Relaxed point defects in In2Ga7AlAs10 (P1)

Each is one defect in a periodic cell, named by the atoms that it adds and removes. Nearby atoms may have rearranged, and its site needn't be the most stable one. Unless it was free, the lattice is the bulk crystal's, which may come from another functional.

One interstitial As atom (Al3As31Ga21In6, charge -1), loosely relaxed in r2SCAN+rVV10:
61
Lattice="6.9934 -6.6613 0.0006 -3.497 -6.6595 10.1035 -3.4945 -6.6611 -10.1057" pbc="T T T"
As 1.114 -10.911 -9.938
In -2.316 -6.704 -8.043
Ga 1.193 -13.336 -5.962
As 1.236 -10.876 -5.976
Ga -1.008 -9.981 -5.915
As -1.078 -7.546 -5.885
As 4.656 -10.866 -4.276
As -2.406 -10.909 -4.159
As 2.392 -14.194 -4.011
Ga -2.306 -13.357 -3.984
Ga -4.667 -10.002 -4.042
Ga 2.387 -10.017 -4.016
As 2.392 -7.554 -4.023
Ga -2.305 -6.639 -3.979
As 1.124 -10.862 -2.086
Ga 1.204 -6.638 -2.079
As 1.364 -4.188 -2.081
In -1.115 -3.269 -2.136
In -1.171 -16.675 -1.984
As -1.112 -14.053 -1.957
Ga 1.241 -13.318 -2.021
As -5.694 -10.9 -2.021
In -1.303 -10 -2.001
As -1.119 -7.404 -1.991
As 3.85 -11.188 -0.928
As 2.439 -14.261 -0.106
As -4.609 -14.234 -0.1
As 2.335 -7.478 -0.083
Al -2.335 -13.355 0.044
Ga -4.666 -10.029 -0.005
Ga 2.116 -9.896 -0.01
Al -2.273 -6.649 0.041
Ga 2.314 -3.367 0.045
Al 4.641 -6.7 0.055
As -2.39 -10.914 0.195
As -0.956 -4.568 0.323
As 1.138 -17.403 1.974
In 1.206 -13.356 2.015
Ga -1.2 -16.669 2.106
As -1.276 -14.219 2.076
As 1.151 -10.732 2.052
As -1.288 -7.622 2.082
As 5.691 -7.548 2.094
In 1.124 -6.581 2.074
Ga -1.194 -10.052 2.16
As 1.315 -3.964 2.213
Ga -1.073 -3.297 2.289
Ga -4.639 -10.011 3.936
Ga 2.383 -9.985 4.03
Ga -2.299 -13.357 4.128
As -2.346 -10.904 4.114
As 4.658 -10.889 4.123
Ga -2.295 -6.702 4.097
As 2.416 -14.227 4.175
As 2.407 -7.542 4.186
As 1.168 -10.888 5.93
Ga -1.09 -10.021 6.014
Ga 1.182 -13.338 6.087
As -1.111 -7.558 6.06
Ga -2.266 -6.69 8.042
As 2.362 -14.005 8.137

One interstitial As atom (Al3As31Ga21In6, charge -3), loosely relaxed in r2SCAN+rVV10:
61
Lattice="6.9934 -6.6613 0.0006 -3.497 -6.6595 10.1035 -3.4945 -6.6611 -10.1057" pbc="T T T"
As 1.035 -10.962 -9.989
As 2.307 -14.172 -8.057
In -2.159 -6.648 -8.088
As 1.165 -10.85 -6.111
Ga -1.115 -9.955 -6.098
Ga 1.184 -13.319 -6.047
As -1.205 -7.526 -5.815
Ga -2.41 -13.218 -4.328
As -2.416 -10.794 -4.252
As 4.558 -10.912 -4.125
Ga -4.715 -10.013 -4.12
Ga 2.27 -10.039 -4.078
As 2.245 -14.216 -4.028
As 2.415 -7.574 -3.986
Ga -2.46 -6.719 -3.931
As -1.343 -13.871 -2.335
As -5.689 -10.874 -2.062
Ga 1.288 -6.705 -2.061
As 1.281 -4.237 -2.069
In -1.174 -16.535 -1.998
Ga 1.085 -13.441 -1.993
As 1.254 -10.946 -2.045
In -1.222 -10.075 -1.988
As -1.04 -7.422 -2.044
In -1.168 -3.302 -2.041
As -4.515 -14.257 -0.156
As 2.658 -14.082 -0.167
As 2.418 -7.62 -0.12
Al -2.153 -13.523 0.034
Ga 2.314 -10.082 -0.024
Ga -4.698 -9.87 0
Al 4.678 -6.712 0.015
Al -2.112 -6.631 -0.035
Ga 2.304 -3.375 -0.034
As -0.202 -15.127 0.121
As -2.438 -11.015 0.134
As 4.654 -10.854 0.125
In 0.938 -13.474 1.941
As 1.146 -17.372 2.043
Ga -1.227 -16.438 1.98
As 1.092 -10.807 1.964
As -1.268 -7.596 2.038
In 1.176 -6.668 1.961
As 1.132 -4.038 2.006
Ga -1.255 -10.082 2.051
Ga -1.203 -3.292 2.088
As -1.675 -14.021 2.451
As 4.589 -10.882 4.018
Ga 2.275 -10.033 3.961
As 2.413 -7.579 4.027
Ga -2.422 -6.705 4.006
As 2.289 -14.221 4.097
Ga -4.694 -10.017 4.061
As -2.377 -10.775 4.159
Ga -2.5 -13.186 4.451
As 1.123 -10.868 5.944
Ga -1.131 -9.946 6.047
As -1.175 -7.494 5.953
Ga 1.189 -13.318 6.067
Ga -2.184 -6.651 8.015
As 2.427 -14.003 8.088

One interstitial As atom (Al3As31Ga21In6, charge +2, atomic moments summing to 0.6 μB), loosely relaxed in r2SCAN+rVV10:
61
Lattice="6.9934 -6.6613 0.0006 -3.497 -6.6595 10.1035 -3.4945 -6.6611 -10.1057" pbc="T T T"
As 1.1 -10.841 -9.893
In -2.33 -6.643 -8.075
Ga -1.153 -9.97 -6.067
Ga 1.18 -13.331 -6.015
As 1.133 -10.869 -6.026
As -1.104 -7.531 -5.942
As -2.381 -10.865 -4.17
As 4.614 -10.883 -4.183
As 2.363 -14.182 -4.067
Ga -4.645 -9.976 -4.086
Ga 2.332 -10.013 -4.064
As 2.362 -7.543 -4.075
Ga -2.34 -13.305 -4.04
Ga -2.338 -6.671 -4.03
Ga 1.224 -13.312 -2.094
Ga 1.145 -6.728 -2.083
In -1.07 -16.534 -2.025
As -1.141 -13.953 -2.007
As -5.663 -10.858 -2.043
As 1.294 -10.867 -2.037
In -1.177 -9.999 -2.016
As -1.182 -7.381 -2.005
As 1.262 -4.171 -2.041
In -1.343 -3.263 -2.008
As -4.616 -14.154 -0.132
As 2.379 -14.189 -0.145
As 2.369 -7.57 -0.119
Al -2.345 -13.301 0.015
Ga -4.632 -9.959 -0.015
Ga 2.334 -10.019 -0.009
Al -2.346 -6.668 0.01
As -2.379 -10.866 0.14
Al 4.649 -6.704 0.085
Ga 2.276 -3.242 0.081
As 4.615 -10.886 0.166
As 1.161 -17.352 1.985
As -1.303 -14.177 2.041
In 1.163 -13.318 1.988
As 1.124 -10.703 1.997
As -1.294 -7.53 2.032
In 1.162 -6.666 2.019
As 1.131 -4.047 2.049
Ga -1.213 -9.966 2.075
As 5.714 -7.554 2.075
Ga -1.202 -3.329 2.105
Ga -1.119 -16.584 2.231
Ga 2.411 -9.933 3.896
As -2.362 -10.873 4.029
Ga -4.645 -10.005 4.008
As 2.425 -14.226 4.088
Ga -2.334 -13.33 4.082
As 4.647 -10.858 4.077
Ga -2.315 -6.647 4.055
As 2.395 -7.518 4.161
As 1.103 -10.833 5.863
Ga -1.217 -9.924 5.944
Ga 1.186 -13.374 5.955
As -1.14 -7.487 6.021
Ga -2.264 -6.637 8.008
As 2.369 -13.964 8.092
As 0.137 -11.796 8.114

One interstitial As atom (Al3As31Ga21In6, charge -2, atomic moments summing to 0.5 μB), loosely relaxed in r2SCAN+rVV10:
61
Lattice="6.9934 -6.6613 0.0006 -3.497 -6.6595 10.1035 -3.4945 -6.6611 -10.1057" pbc="T T T"
As 1.086 -10.914 -9.982
In -2.193 -6.685 -8.088
Ga 1.173 -13.316 -6.073
As 1.16 -10.851 -6.094
Ga -1.119 -9.961 -6.11
As -1.185 -7.535 -5.837
Ga -2.404 -13.213 -4.312
As -2.404 -10.792 -4.254
As 2.269 -14.206 -4.072
As 4.568 -10.897 -4.126
Ga -4.694 -10.005 -4.127
Ga 2.283 -10.017 -4.084
As 2.376 -7.554 -3.964
Ga -2.44 -6.701 -3.957
As -1.325 -13.888 -2.325
In -1.147 -16.564 -2.069
Ga 1.075 -13.381 -2.102
As -5.67 -10.9 -2.087
As 1.258 -10.907 -2.053
In -1.224 -10.058 -1.997
As -1.124 -7.408 -2
Ga 1.223 -6.691 -2.037
As 1.284 -4.227 -2.048
In -1.168 -3.305 -2.025
As 2.472 -14.157 -0.179
As -4.5 -14.249 -0.143
As 2.41 -7.578 -0.12
Al -2.127 -13.53 0.033
Ga -4.675 -9.982 -0.007
Ga 2.314 -10.033 -0.032
Al 4.685 -6.68 0.004
Al -2.26 -6.628 -0.001
Ga 2.328 -3.361 -0.023
As -0.211 -15.233 0.099
As -2.399 -11.025 0.138
As 4.624 -10.852 0.131
In 0.979 -13.411 1.999
As 1.105 -10.757 1.963
As -1.318 -7.586 2.031
As 5.778 -7.52 2.031
In 1.138 -6.663 1.955
As 1.131 -4.035 1.998
As 1.19 -17.412 2.066
Ga -1.146 -16.494 2.057
Ga -1.253 -10.062 2.065
Ga -1.207 -3.301 2.085
As -1.568 -14.041 2.435
As 4.598 -10.879 4.027
Ga 2.295 -10.014 3.966
As 2.395 -7.562 4.022
Ga -2.413 -6.699 4.038
As 2.305 -14.225 4.128
Ga -4.665 -10.019 4.073
As -2.36 -10.783 4.161
Ga -2.483 -13.198 4.412
As 1.114 -10.878 5.92
As -1.16 -7.503 5.967
Ga 1.169 -13.324 6.086
Ga -1.133 -9.953 6.058
Ga -2.18 -6.669 8.017
As 2.426 -14.007 8.091

One interstitial Ga atom (Al3As30Ga22In6, charge +3), loosely relaxed in r2SCAN+rVV10:
61
Lattice="6.9934 -6.6613 0.0006 -3.497 -6.6595 10.1035 -3.4945 -6.6611 -10.1057" pbc="T T T"
As 1.064 -10.879 -9.94
In -2.366 -6.626 -7.966
Ga -1.163 -9.999 -6.056
Ga 1.208 -13.327 -6.017
As 1.141 -10.876 -6.024
As -1.092 -7.566 -5.923
As 4.616 -10.879 -4.166
As 2.402 -14.196 -4.075
As -2.37 -10.856 -4.132
Ga -4.659 -9.982 -4.108
Ga 2.323 -10 -4.07
As 2.373 -7.541 -4.08
Ga -2.256 -13.283 -4.046
Ga -2.3 -6.656 -4.01
Ga 1.29 -13.317 -2.092
Ga 1.277 -6.649 -2.09
In -1.097 -16.742 -2.017
As -1.085 -14.02 -1.989
As -5.623 -10.878 -2.048
As 1.297 -10.873 -2.041
In -1.15 -9.93 -2.017
As -1.088 -7.317 -2.001
As 1.326 -4.171 -2.045
In -1.19 -3.304 -2.027
As -4.642 -14.195 -0.108
As 2.418 -14.199 -0.13
As 2.388 -7.548 -0.124
Al -2.294 -13.291 0.041
Ga -4.643 -9.964 0.002
Ga 2.338 -9.987 -0.022
Al 4.651 -6.663 0.025
Al -2.31 -6.646 -0.003
As -2.367 -10.86 0.097
As 4.623 -10.871 0.122
Ga 2.231 -3.383 0.146
As 1.112 -17.353 1.968
As -1.271 -14.215 2.048
In 1.197 -13.322 2.011
As 1.137 -10.709 1.976
As -1.289 -7.556 2.017
As 5.69 -7.562 2.036
In 1.175 -6.701 2.025
Ga -1.245 -16.651 2.092
Ga -1.218 -9.988 2.051
As 1.072 -4.09 2.103
Ga -1.262 -3.334 2.097
As -2.424 -10.917 3.956
Ga -4.707 -10.004 3.994
Ga 2.3 -10.003 4.005
Ga -2.35 -6.637 3.972
Ga -2.314 -13.365 4.069
As 4.609 -10.861 4.079
As 2.405 -14.231 4.165
As 2.418 -7.564 4.154
As 1.066 -10.899 5.898
Ga -1.263 -10.069 5.859
As -1.143 -7.541 6.003
Ga 1.171 -13.346 6.059
Ga -0.06 -8.785 8.023
Ga -2.352 -6.646 7.999
As 2.322 -14.014 8.102

One interstitial Ga atom (Al3As30Ga22In6, charge +1), relaxed in r2SCAN+rVV10:
61
Lattice="6.9934 -6.6613 0.0006 -3.497 -6.6595 10.1035 -3.4945 -6.6611 -10.1057" pbc="T T T"
In -2.311 -6.641 -8.08
Ga -1.16 -9.968 -6.077
Ga 1.183 -13.301 -6.011
As 1.132 -10.841 -6.027
As -1.093 -7.521 -5.936
As -2.388 -10.863 -4.173
As 4.594 -10.862 -4.174
As 2.358 -14.179 -4.068
Ga -4.656 -9.979 -4.085
Ga 2.317 -9.997 -4.068
As 2.374 -7.521 -4.069
Ga -2.33 -13.307 -4.034
Ga -2.352 -6.647 -4.044
Ga 1.22 -13.304 -2.093
Ga 1.101 -6.704 -2.083
In -1.103 -16.575 -2.012
As -1.133 -13.973 -2.002
As -5.669 -10.855 -2.04
As 1.286 -10.855 -2.033
In -1.19 -9.999 -2.013
As -1.212 -7.378 -2.008
Ga 3.577 -5.411 -2.025
As 1.231 -4.172 -2.037
In -1.26 -3.283 -2.016
As -4.608 -14.176 -0.135
As 2.375 -14.186 -0.142
As 2.39 -7.537 -0.124
Al -2.341 -13.302 0.016
Ga -4.647 -9.963 -0.005
Ga 2.328 -9.993 -0.008
Al -2.357 -6.645 0.018
Ga 2.311 -3.285 0.031
As -2.387 -10.862 0.149
As 4.599 -10.865 0.148
Al 4.701 -6.685 0.083
As -2.365 -17.504 0.183
As 1.138 -17.347 1.991
As -1.297 -14.165 2.046
In 1.162 -13.289 1.985
As 1.131 -10.672 2.002
As -1.282 -7.518 2.026
In 1.176 -6.639 2.022
As 1.132 -4.023 2.022
Ga -1.213 -9.962 2.085
As 5.726 -7.548 2.09
Ga -1.213 -3.329 2.096
Ga -1.181 -16.595 2.152
Ga -4.658 -10.012 4.008
Ga 2.372 -9.942 3.965
As 2.436 -14.23 4.067
Ga -2.318 -13.305 4.081
As -2.358 -10.851 4.056
As 4.638 -10.855 4.073
Ga -2.301 -6.65 4.063
As 2.403 -7.507 4.159
As 1.127 -10.842 5.898
Ga 1.232 -13.367 5.951
Ga -1.192 -9.953 5.996
As -1.129 -7.501 6.03
Ga -2.264 -6.641 8.013
As 2.378 -13.992 8.088

One interstitial Ga atom (Al3As30Ga22In6, charge +2, atomic moments summing to 0.6 μB), relaxed in r2SCAN+rVV10:
61
Lattice="6.9934 -6.6613 0.0006 -3.497 -6.6595 10.1035 -3.4945 -6.6611 -10.1057" pbc="T T T"
In -2.372 -6.623 -7.974
Ga -1.154 -10.004 -6.06
Ga 1.193 -13.326 -6.022
As 1.143 -10.87 -6.033
As -1.096 -7.564 -5.923
As 4.612 -10.878 -4.168
As 2.389 -14.194 -4.076
Ga -2.278 -13.296 -4.053
As -2.369 -10.863 -4.143
Ga -4.645 -9.986 -4.108
Ga 2.332 -10 -4.078
As 2.368 -7.538 -4.078
Ga -2.313 -6.66 -4.014
Ga 1.28 -13.306 -2.093
Ga 1.243 -6.664 -2.093
In -1.052 -16.739 -2.019
As -1.089 -14.028 -1.995
As -5.596 -10.888 -2.045
As 1.302 -10.861 -2.043
In -1.152 -9.952 -2.018
As -1.111 -7.335 -2.001
As 1.295 -4.188 -2.042
In -1.195 -3.309 -2.022
As -4.644 -14.191 -0.083
As 2.406 -14.199 -0.132
As 2.385 -7.544 -0.131
Al -2.308 -13.302 0.035
Ga -4.628 -9.97 0.008
Ga 2.344 -9.986 -0.017
Al -2.322 -6.653 0
Al 4.646 -6.661 0.016
As -2.408 -17.534 0.147
As -2.363 -10.867 0.108
As 4.617 -10.874 0.129
Ga 2.252 -3.387 0.127
As 1.119 -17.346 1.976
As -1.28 -14.211 2.046
In 1.181 -13.317 2.008
As 1.141 -10.7 1.985
As -1.296 -7.553 2.022
As 5.686 -7.55 2.035
In 1.168 -6.696 2.019
Ga -1.231 -16.648 2.087
Ga -1.208 -9.991 2.057
As 1.08 -4.082 2.092
Ga -1.252 -3.325 2.093
As -2.418 -10.91 3.967
Ga -4.697 -9.995 4.003
Ga 2.312 -9.996 4.011
Ga -2.362 -6.635 3.989
Ga -2.321 -13.362 4.07
As 4.613 -10.854 4.077
As 2.412 -7.556 4.15
As 2.393 -14.218 4.16
As 1.086 -10.889 5.915
Ga -1.25 -10.074 5.882
As -1.144 -7.538 5.988
Ga 1.161 -13.339 6.063
Ga -0.053 -8.797 8.028
Ga -2.336 -6.656 8.003
As 2.331 -14.013 8.099

One interstitial Al atom (Al4As30Ga21In6, charge +3), loosely relaxed in r2SCAN+rVV10:
61
Lattice="6.9934 -6.6613 0.0006 -3.497 -6.6595 10.1035 -3.4945 -6.6611 -10.1057" pbc="T T T"
In -2.302 -6.668 -8.068
As 2.243 -14.24 -7.96
Ga -1.151 -9.984 -6.064
Ga 1.159 -13.342 -5.971
As 1.128 -10.883 -6.047
As -1.098 -7.549 -5.928
As -2.377 -10.879 -4.17
As 4.616 -10.889 -4.195
Ga -4.636 -9.985 -4.079
Ga 2.33 -10.033 -4.077
As 2.326 -7.552 -4.086
As 2.359 -14.194 -4.045
Ga -2.343 -13.316 -4.037
Ga -2.351 -6.676 -4.041
Ga 1.226 -13.318 -2.077
Ga 1.058 -6.749 -2.129
In -1.031 -16.532 -2.026
As -1.137 -13.959 -2.011
As -5.642 -10.868 -2.039
As 1.298 -10.87 -2.042
In -1.175 -10.03 -2.016
As -1.233 -7.407 -1.996
As 1.313 -4.229 -2.048
In -1.307 -3.316 -2.023
As 2.392 -7.507 -0.18
As -4.627 -14.193 -0.14
As 2.367 -14.199 -0.126
Al -2.357 -13.317 0
Ga -4.623 -9.969 -0.014
Ga 2.36 -9.99 -0.04
Al -2.369 -6.665 0.03
As -2.405 -17.563 0.077
As -2.375 -10.882 0.139
Ga 2.279 -3.283 0.059
As 4.625 -10.882 0.162
Al 4.713 -6.747 0.16
As 1.166 -17.376 1.972
As -1.317 -14.212 2.019
In 1.138 -13.308 1.986
As 1.138 -10.682 1.987
As -1.296 -7.535 2.033
In 1.16 -6.655 2.019
As 1.136 -4.046 2.042
Ga -1.204 -9.967 2.06
Ga -1.204 -3.352 2.114
Ga -1.133 -16.632 2.162
Ga -2.343 -13.325 4.049
As -2.354 -10.868 4.024
Ga -4.652 -10.011 3.998
Ga 2.399 -9.981 3.957
As 2.42 -14.221 4.1
As 4.654 -10.879 4.095
Ga -2.3 -6.663 4.078
As 2.379 -7.554 4.163
Ga 1.169 -13.418 5.982
As 1.086 -10.878 5.984
Ga -1.219 -9.948 5.956
As -1.142 -7.515 6.043
Ga -2.277 -6.638 8.014
As 2.347 -13.987 8.134
Al 0.109 -12.015 8.103

One interstitial Al atom (Al4As30Ga21In6, charge +1), relaxed in r2SCAN+rVV10:
61
Lattice="6.9934 -6.6613 0.0006 -3.497 -6.6595 10.1035 -3.4945 -6.6611 -10.1057" pbc="T T T"
In -2.311 -6.642 -8.081
Ga -1.157 -9.966 -6.075
Ga 1.177 -13.298 -6.006
As 1.134 -10.837 -6.029
As -1.091 -7.519 -5.935
As -2.388 -10.862 -4.175
As 4.601 -10.86 -4.172
As 2.359 -14.172 -4.067
Ga -4.654 -9.973 -4.088
Ga 2.323 -10.001 -4.068
As 2.379 -7.519 -4.067
Ga -2.334 -13.306 -4.034
Ga -2.351 -6.644 -4.043
Ga 1.219 -13.301 -2.093
Ga 1.106 -6.721 -2.082
In -1.09 -16.567 -2.011
As -1.136 -13.967 -2.001
As -5.661 -10.852 -2.04
As 1.284 -10.852 -2.033
In -1.193 -9.998 -2.013
As -1.214 -7.377 -2.006
As 1.264 -4.195 -2.036
In -1.235 -3.278 -2.017
As -4.613 -14.177 -0.138
As 2.376 -14.178 -0.142
As 2.399 -7.537 -0.126
Al -2.346 -13.3 0.019
Ga -4.645 -9.956 -0.002
Ga 2.331 -9.997 -0.007
Al -2.356 -6.639 0.019
Ga 2.31 -3.285 0.037
As 4.606 -10.86 0.144
Al 4.702 -6.697 0.086
As -2.375 -17.523 0.156
As -2.388 -10.861 0.151
As 1.132 -17.349 1.985
As -1.3 -14.168 2.045
In 1.157 -13.284 1.982
As 1.132 -10.667 2.006
As -1.279 -7.516 2.023
In 1.18 -6.643 2.022
As 1.133 -4.027 2.026
Ga -1.192 -16.602 2.138
Ga -1.212 -9.961 2.085
As 5.725 -7.549 2.099
Ga -1.216 -3.331 2.099
Ga -4.663 -10.015 4.001
Ga 2.363 -9.951 3.978
As 2.436 -14.232 4.057
Ga -2.315 -13.305 4.08
As -2.361 -10.851 4.053
As 4.635 -10.857 4.077
Ga -2.301 -6.651 4.06
As 2.398 -7.513 4.162
Ga 1.233 -13.378 5.948
As 1.114 -10.857 5.925
Ga -1.196 -9.948 5.991
As -1.136 -7.498 6.033
Ga -2.274 -6.638 8.014
As 2.36 -13.976 8.089
Al 0.08 -12.052 8.074

One interstitial Al atom (Al4As30Ga21In6, charge +2, atomic moments summing to 0.5 μB), loosely relaxed in r2SCAN+rVV10:
61
Lattice="6.9934 -6.6613 0.0006 -3.497 -6.6595 10.1035 -3.4945 -6.6611 -10.1057" pbc="T T T"
In -2.31 -6.665 -8.074
Ga -1.154 -9.989 -6.074
Ga 1.165 -13.332 -5.986
As 1.132 -10.872 -6.036
As -1.098 -7.547 -5.933
As -2.381 -10.878 -4.173
As 4.609 -10.882 -4.179
As 2.362 -14.193 -4.055
Ga -4.644 -9.99 -4.085
Ga 2.328 -10.023 -4.07
As 2.353 -7.542 -4.076
Ga -2.34 -13.318 -4.035
Ga -2.345 -6.667 -4.039
Ga 1.224 -13.317 -2.085
Ga 1.096 -6.739 -2.099
In -1.054 -16.554 -2.02
As -1.136 -13.971 -2.006
As -5.65 -10.871 -2.04
As 1.294 -10.869 -2.035
In -1.18 -10.019 -2.015
As -1.213 -7.397 -2.001
As 1.28 -4.213 -2.046
In -1.268 -3.303 -2.015
As -4.62 -14.19 -0.139
As 2.374 -14.2 -0.137
As 2.394 -7.534 -0.144
Al -2.351 -13.317 0.009
Ga -4.634 -9.974 -0.008
Ga 2.345 -10.004 -0.016
Al -2.359 -6.664 0.024
Ga 2.292 -3.287 0.046
As -2.389 -17.552 0.119
As -2.381 -10.88 0.143
Al 4.707 -6.74 0.122
As 4.614 -10.883 0.152
As 1.144 -17.373 1.977
As -1.307 -14.2 2.03
In 1.151 -13.31 1.984
As 1.131 -10.689 2.002
As -1.288 -7.538 2.029
In 1.169 -6.663 2.02
As 1.132 -4.049 2.029
Ga -1.167 -16.626 2.149
Ga -1.212 -9.977 2.076
As 5.729 -7.575 2.123
Ga -1.214 -3.353 2.105
As -2.364 -10.876 4.038
Ga -4.663 -10.024 3.999
Ga 2.375 -9.974 3.972
As 2.425 -14.238 4.081
Ga -2.332 -13.331 4.063
As 4.639 -10.878 4.087
Ga -2.305 -6.669 4.065
As 2.385 -7.542 4.165
Ga 1.198 -13.409 5.965
As 1.096 -10.881 5.955
Ga -1.211 -9.957 5.967
As -1.14 -7.516 6.036
Ga -2.278 -6.648 8.013
As 2.353 -13.99 8.105
Al 0.102 -12.002 8.102

One interstitial In atom (Al3As30Ga21In7, charge +3), relaxed in r2SCAN+rVV10:
61
Lattice="6.9934 -6.6613 0.0006 -3.497 -6.6595 10.1035 -3.4945 -6.6611 -10.1057" pbc="T T T"
In -2.206 -6.777 -7.892
Ga -1.155 -10.028 -6.069
Ga 1.18 -13.311 -6.026
As 1.145 -10.861 -6.005
As -1.021 -7.589 -5.793
Ga -4.615 -9.96 -4.191
As 2.359 -14.187 -4.077
Ga -2.29 -13.318 -4.056
As -2.378 -10.882 -4.147
As 4.591 -10.874 -4.142
Ga 2.325 -9.984 -4.051
As 2.382 -7.535 -4.042
Ga -2.354 -6.656 -3.965
In -1.227 -16.552 -2.117
Ga 1.217 -13.318 -2.096
As -5.672 -10.843 -2.057
Ga 1.171 -6.669 -2.112
As 1.287 -4.221 -2.058
As -1.131 -13.973 -2.01
As 1.293 -10.881 -2.044
In -1.156 -9.974 -2.011
As -1.152 -7.363 -1.99
In -1.179 -3.351 -1.984
As -4.587 -14.195 -0.138
As 2.379 -14.157 -0.133
As 2.239 -7.6 -0.135
In 0.011 -18.786 -0.042
Al -2.313 -13.3 0.012
Ga 2.315 -10.039 -0.011
Ga -4.555 -9.907 -0.01
Al -2.335 -6.653 0.009
Al 4.444 -6.74 0.02
Ga 2.207 -3.312 -0.021
As -2.412 -17.529 0.128
As -2.348 -10.873 0.139
As 4.597 -10.872 0.144
As 1.152 -17.326 2.012
As -1.293 -14.18 2.036
In 1.171 -13.316 2.029
As 1.136 -10.705 2.005
As -1.317 -7.549 2.024
As 5.688 -7.527 2.019
In 1.126 -6.661 2.04
As 1.136 -4.036 2.019
Ga -1.252 -16.598 2.144
Ga -1.201 -9.982 2.09
Ga -1.219 -3.335 2.073
As 4.62 -10.87 4.049
Ga 2.339 -9.974 3.989
Ga -2.338 -6.67 4.028
Ga -2.266 -13.322 4.089
As -2.332 -10.879 4.06
Ga -4.59 -9.996 4.123
As 2.413 -7.538 4.133
As 2.391 -14.218 4.176
As 1.111 -10.874 5.895
As -1.069 -7.575 5.916
Ga -1.164 -10.028 6.019
Ga 1.161 -13.303 6.075
Ga -2.161 -6.73 7.864
As 2.364 -14.015 8.129

One interstitial In atom (Al3As30Ga21In7, charge +1), relaxed in r2SCAN+rVV10:
61
Lattice="6.9934 -6.6613 0.0006 -3.497 -6.6595 10.1035 -3.4945 -6.6611 -10.1057" pbc="T T T"
In -2.333 -6.652 -8.085
Ga 1.189 -13.326 -6.057
As 1.144 -10.87 -6.051
Ga -1.147 -9.99 -6.109
As -1.071 -7.543 -5.969
As 2.436 -14.252 -4.172
As -2.371 -10.888 -4.2
As 4.624 -10.891 -4.174
Ga 2.385 -9.955 -4.178
Ga -4.646 -10.044 -4.086
As 2.381 -7.514 -4.084
Ga -2.293 -6.666 -4.057
Ga -2.31 -13.326 -4.045
Ga 1.284 -13.374 -2.259
As -1.125 -14.067 -2.051
As 1.337 -10.824 -2.137
In -1.199 -9.918 -2.092
Ga 1.22 -6.663 -2.101
As 1.302 -4.217 -2.057
In -1.175 -16.692 -2.024
As -5.697 -10.873 -2.049
As -1.134 -7.323 -2.009
In -1.156 -3.318 -2.032
As -4.655 -14.236 -0.134
As 2.364 -14.153 -0.122
As 2.39 -7.522 -0.141
Al -2.417 -13.36 -0.018
In 0.084 -12.117 -0.014
Ga 2.398 -9.953 -0.01
Ga -4.73 -9.928 -0.02
Al 4.665 -6.659 0.022
Al -2.339 -6.65 0.006
Ga 2.332 -3.358 -0.019
As -2.384 -17.539 0.13
As 4.641 -10.872 0.126
As -2.455 -10.835 0.107
As 1.131 -17.353 1.999
As -1.257 -14.215 2.032
As -1.295 -7.534 2.028
As 5.702 -7.546 2.033
In 1.169 -6.658 2.009
As 1.139 -4.041 1.996
Ga -1.218 -16.669 2.081
As 1.201 -10.674 2.102
Ga -1.218 -9.972 2.107
Ga -1.202 -3.327 2.089
In 1.296 -13.422 2.284
Ga -4.631 -10.062 4.013
Ga -2.297 -13.339 4.058
As -2.334 -10.886 4.068
As 4.657 -10.88 4.067
Ga 2.403 -9.949 4.116
Ga -2.264 -6.673 4.094
As 2.408 -7.514 4.151
As 2.503 -14.298 4.342
As 1.115 -10.887 5.939
Ga -1.153 -9.998 6.024
As -1.095 -7.535 6.049
Ga 1.175 -13.323 6.141
Ga -2.279 -6.661 8.008
As 2.375 -14.022 8.135

One interstitial In atom (Al3As30Ga21In7, charge +2, atomic moments summing to 0.6 μB), relaxed in r2SCAN+rVV10:
61
Lattice="6.9934 -6.6613 0.0006 -3.497 -6.6595 10.1035 -3.4945 -6.6611 -10.1057" pbc="T T T"
In -2.204 -6.765 -7.849
Ga -1.153 -10.04 -6.078
Ga 1.183 -13.325 -6.037
As 1.143 -10.874 -6.021
As -1.014 -7.611 -5.77
As -2.379 -10.886 -4.158
As 4.591 -10.878 -4.153
Ga -4.618 -9.958 -4.181
As 2.364 -14.181 -4.081
Ga -2.299 -13.323 -4.053
Ga 2.322 -9.992 -4.065
As 2.386 -7.535 -4.046
Ga -2.346 -6.656 -3.959
In -1.22 -16.563 -2.101
Ga 1.213 -13.321 -2.098
As -5.671 -10.831 -2.097
Ga 1.187 -6.663 -2.105
As 1.283 -4.214 -2.051
As -1.138 -13.978 -2.006
As 1.289 -10.879 -2.048
In -1.163 -9.974 -2.019
As -1.145 -7.36 -1.975
In -1.186 -3.358 -2.006
As -4.616 -14.17 -0.127
As 2.378 -14.17 -0.136
As 2.273 -7.589 -0.132
In 0.036 -18.789 -0.027
Al -2.333 -13.301 0.01
Ga 2.316 -10.03 -0.012
Ga -4.588 -9.932 -0.011
Al -2.339 -6.654 0.02
Al 4.492 -6.724 0.005
Ga 2.234 -3.29 -0.021
As -2.438 -17.511 0.121
As -2.36 -10.868 0.135
As 4.596 -10.873 0.138
As -1.303 -14.186 2.034
In 1.162 -13.318 2.02
As 1.131 -10.703 2.003
As -1.312 -7.545 2.033
As 5.71 -7.535 2.025
In 1.136 -6.654 2.035
As 1.128 -4.031 2.008
As 1.172 -17.334 2.058
Ga -1.239 -16.614 2.128
Ga -1.207 -9.984 2.092
Ga -1.222 -3.338 2.074
Ga 2.338 -9.981 3.994
Ga -2.333 -6.662 4.042
Ga -2.272 -13.327 4.097
As -2.343 -10.878 4.065
As 4.625 -10.863 4.051
Ga -4.599 -9.967 4.121
As 2.412 -7.539 4.138
As 2.391 -14.191 4.166
As 1.112 -10.879 5.903
As -1.074 -7.581 5.927
Ga -1.164 -10.035 6.021
Ga 1.165 -13.313 6.073
Ga -2.195 -6.717 7.856
As 2.359 -14.038 8.092
